Relaxed structures from a DFT study of TiHCl3 adsorbed on Al-terminated Al3Ti(110)

They can include metastable forms and reference structures, such as a clean host or a free molecule. Learned potentials proposed many of the starting structures, and made any amorphous part.

A slab (Al66Cl3HTi19), relaxed in rev-vdW-DF2 with the first 48 atoms held:
89
Lattice="10.842 0 0 -2.7105 12.9145 0 0 0 22.5" pbc="T T F"
Al 1.355 2.152 6
Al 4.066 2.152 6
Al 6.776 2.152 6
Al 9.487 2.152 6
Al -1.355 6.457 6
Al 1.355 6.457 6
Al 4.066 6.457 6
Al 6.776 6.457 6
Al -1.355 10.762 6
Al 1.355 10.762 6
Al 4.066 10.762 6
Al 6.776 10.762 6
Al 0 0 7.355
Ti 2.711 0 7.355
Al 5.421 0 7.355
Ti 8.132 0 7.355
Ti 0 4.305 7.355
Al 2.71 4.305 7.355
Ti 5.421 4.305 7.355
Al 8.132 4.305 7.355
Al 0 8.61 7.355
Ti 2.711 8.61 7.355
Al 5.421 8.61 7.355
Ti 8.131 8.61 7.355
Al 1.355 2.152 8.71
Al 4.066 2.152 8.71
Al 6.776 2.152 8.71
Al 9.487 2.152 8.71
Al -1.355 6.457 8.71
Al 1.355 6.457 8.71
Al 4.066 6.457 8.71
Al 6.776 6.457 8.71
Al -1.355 10.762 8.71
Al 1.355 10.762 8.71
Al 4.066 10.762 8.71
Al 6.776 10.762 8.71
Ti 0 0 10.066
Al 2.711 0 10.066
Ti 5.421 0 10.066
Al 8.132 0 10.066
Al 0 4.305 10.066
Ti 2.71 4.305 10.066
Al 5.421 4.305 10.066
Ti 8.132 4.305 10.066
Ti 0 8.61 10.066
Al 2.711 8.61 10.066
Ti 5.421 8.61 10.066
Al 8.131 8.61 10.066
Al 1.355 2.147 11.41
Al 4.067 2.152 11.41
Al 6.778 2.159 11.411
Al 9.487 2.152 11.414
Al -1.349 6.456 11.391
Al 1.36 6.455 11.373
Al 4.063 6.452 11.387
Al 6.774 6.462 11.416
Al -1.352 10.76 11.413
Al 1.359 10.766 11.377
Al 4.062 10.764 11.37
Al 6.772 10.758 11.394
Ti 0.007 4.318 12.774
Ti 5.419 4.327 12.789
Ti 2.711 8.609 12.765
Ti 8.142 8.611 12.811
Ti 0.004 12.892 12.784
Ti 5.416 12.897 12.783
Al 2.714 4.276 12.95
Al 0.015 8.608 12.928
Al 5.411 8.608 12.9
Al 5.42 0.03 12.951
Al 8.131 4.341 13.008
Al 8.131 12.875 13.022
Al 1.397 6.444 14.006
Al 4.046 6.448 14.03
Al 1.381 10.77 14.01
Al 4.028 10.772 14.003
Al 1.35 2.147 14.066
Al 4.064 2.15 14.069
Al 6.781 2.154 14.067
Al 9.488 2.153 14.068
Al -1.299 6.425 14.115
Al 6.731 6.478 14.147
Al 6.723 10.752 14.108
Al -1.327 10.758 14.159
Ti 8.084 8.527 15.525
H 6.875 7.132 15.74
Cl -1.296 6.842 16.445
Cl 6.343 9.906 16.368
Cl -1.209 10.216 16.433

A slab (Al66Cl3HTi19), relaxed in rev-vdW-DF2 with the first 48 atoms held:
89
Lattice="10.842 0 0 -2.7105 12.9145 0 0 0 22.5" pbc="T T F"
Al 1.355 2.152 6
Al 4.066 2.152 6
Al 6.776 2.152 6
Al 9.487 2.152 6
Al -1.355 6.457 6
Al 1.355 6.457 6
Al 4.066 6.457 6
Al 6.776 6.457 6
Al -1.355 10.762 6
Al 1.355 10.762 6
Al 4.066 10.762 6
Al 6.776 10.762 6
Al 0 0 7.355
Ti 2.711 0 7.355
Al 5.421 0 7.355
Ti 8.132 0 7.355
Ti 0 4.305 7.355
Al 2.71 4.305 7.355
Ti 5.421 4.305 7.355
Al 8.132 4.305 7.355
Al 0 8.61 7.355
Ti 2.711 8.61 7.355
Al 5.421 8.61 7.355
Ti 8.131 8.61 7.355
Al 1.355 2.152 8.71
Al 4.066 2.152 8.71
Al 6.776 2.152 8.71
Al 9.487 2.152 8.71
Al -1.355 6.457 8.71
Al 1.355 6.457 8.71
Al 4.066 6.457 8.71
Al 6.776 6.457 8.71
Al -1.355 10.762 8.71
Al 1.355 10.762 8.71
Al 4.066 10.762 8.71
Al 6.776 10.762 8.71
Ti 0 0 10.066
Al 2.711 0 10.066
Ti 5.421 0 10.066
Al 8.132 0 10.066
Al 0 4.305 10.066
Ti 2.71 4.305 10.066
Al 5.421 4.305 10.066
Ti 8.132 4.305 10.066
Ti 0 8.61 10.066
Al 2.711 8.61 10.066
Ti 5.421 8.61 10.066
Al 8.131 8.61 10.066
Al 1.365 2.157 11.428
Al 4.072 2.15 11.387
Al 6.773 2.155 11.373
Al 9.479 2.164 11.402
Al -1.355 6.457 11.411
Al 1.354 6.454 11.413
Al 4.066 6.457 11.415
Al 6.779 6.459 11.413
Al 6.769 10.75 11.423
Al -1.348 10.751 11.404
Al 1.362 10.759 11.365
Al 4.06 10.764 11.371
Ti 0.012 12.906 12.736
Ti 8.125 0.005 12.754
Al 10.84 0.001 12.85
Ti 0.002 4.297 12.768
Ti 5.42 4.304 12.774
Ti 2.715 8.61 12.769
Ti 8.137 8.612 12.773
Al 5.421 0.005 12.935
Al 2.705 4.297 13.01
Al 8.131 4.318 12.976
Al 0.004 8.593 12.992
Al 5.429 8.604 12.992
Al 4.069 2.145 14.023
Al 6.755 2.147 14.001
Al 1.381 10.753 13.985
Al 4.058 10.767 13.994
Al 9.468 2.185 14.128
Al 1.361 6.44 14.069
Al -1.351 6.452 14.069
Al 4.066 6.451 14.071
Al 6.777 6.473 14.072
Al -1.343 10.756 14.118
Al 1.357 2.106 14.152
Al 6.786 10.756 14.174
Ti 10.828 0.046 15.538
H 1.172 1.428 15.751
Cl -0.984 11.593 16.414
Cl 9.389 1.729 16.485
Cl 6.584 11.25 16.472
